Relaxed structures: In0.4375Ga0.5625As/In0.375Al0.5Ga0.125As0.25P0.75 on GaAs(001)

Each layer is strained to the substrate's lattice, and an alloy is one quasirandom cell.

A superlattice of the two layers (Al10As30Ga17In21P18), relaxed in r2SCAN:
96
Lattice="7.9917 0 0 0 7.9917 0 0 0 35.0952" pbc="T T T"
Ga 3.988 4.032 0.808
In 7.982 4.009 0.838
Ga 3.998 7.963 0.82
In 7.966 0.004 0.892
As 5.874 4.015 2.349
As 2.102 4.077 2.312
As 2.1 7.915 2.341
As 5.872 7.986 2.401
Ga 5.918 2.026 3.782
Ga 2.05 5.981 3.796
Ga 5.94 5.979 3.792
In 2.048 2.014 3.853
As 7.987 5.918 5.134
As 7.859 2.093 5.245
As 4 5.991 5.271
As 4.112 1.997 5.398
Ga 4.023 4.033 6.724
Ga 7.94 4.042 6.7
Ga 4.04 7.951 6.729
In 7.949 7.965 6.73
As 1.995 4 8.056
As 2.108 0.004 8.16
As 5.97 4.102 8.183
As 5.884 7.89 8.288
In 2.081 2.033 9.747
In 2.067 5.966 9.747
Ga 5.931 5.967 9.747
In 5.932 2.027 9.753
As 7.889 5.972 11.137
As 0.012 2.012 11.259
As 4.108 5.971 11.377
As 4.007 2.005 11.501
In 7.946 4.033 12.837
In 7.956 7.947 12.783
Ga 4.046 4.024 12.86
Ga 4.044 7.949 12.853
As 2.094 4.107 14.28
As 2.069 7.87 14.27
As 5.938 0.002 14.403
As 5.899 3.984 14.433
In 2.015 1.995 15.758
Ga 5.96 1.985 15.85
Ga 2.035 5.986 15.795
Ga 5.965 5.997 15.811
As 0.005 5.908 17.179
As 3.995 6.081 17.234
As 4.052 1.888 17.331
As 7.922 2.082 17.295
In 4.02 4.012 18.778
Ga 7.953 4.032 18.755
In 0.018 7.95 18.782
Al 3.994 7.953 18.782
P 5.886 7.971 20.145
P 6.091 3.999 20.198
P 2.123 7.886 20.215
As 1.899 4.082 20.269
In 2.021 1.925 21.724
In 5.977 1.963 21.69
In 5.941 6.01 21.701
Al 2.065 6.056 21.703
As 0.101 6.133 23.124
P 7.984 1.865 23.199
P 3.902 6.005 23.218
P 4.007 1.983 23.287
Al 3.978 4.003 24.524
Al 0.007 0.028 24.637
In 0.02 3.976 24.558
Al 3.985 7.982 24.606
P 6 7.982 25.937
P 1.989 0.006 25.959
As 5.883 4.006 26.027
As 2.117 3.992 26.061
Ga 5.98 1.929 27.342
Al 2.007 6.061 27.348
Al 5.986 6.064 27.345
Al 2.012 1.932 27.353
P 7.991 5.93 28.634
P 3.999 6.139 28.64
P 3.987 1.856 28.655
P 0.009 2.057 28.652
In 4.013 3.998 29.991
Ga 7.976 4.004 30.036
In 0.029 7.98 30.136
Al 3.988 7.987 30.101
P 6.071 3.976 31.424
P 5.879 0.024 31.468
As 1.935 4.083 31.535
P 2.137 7.909 31.566
In 5.918 5.985 32.931
In 2.042 1.968 33.049
In 5.95 2.01 33.008
Al 2.09 6.036 32.999
As 0.081 6.03 34.336
P 7.978 1.982 34.472
P 3.931 5.99 34.518
P 4.006 2.007 34.646
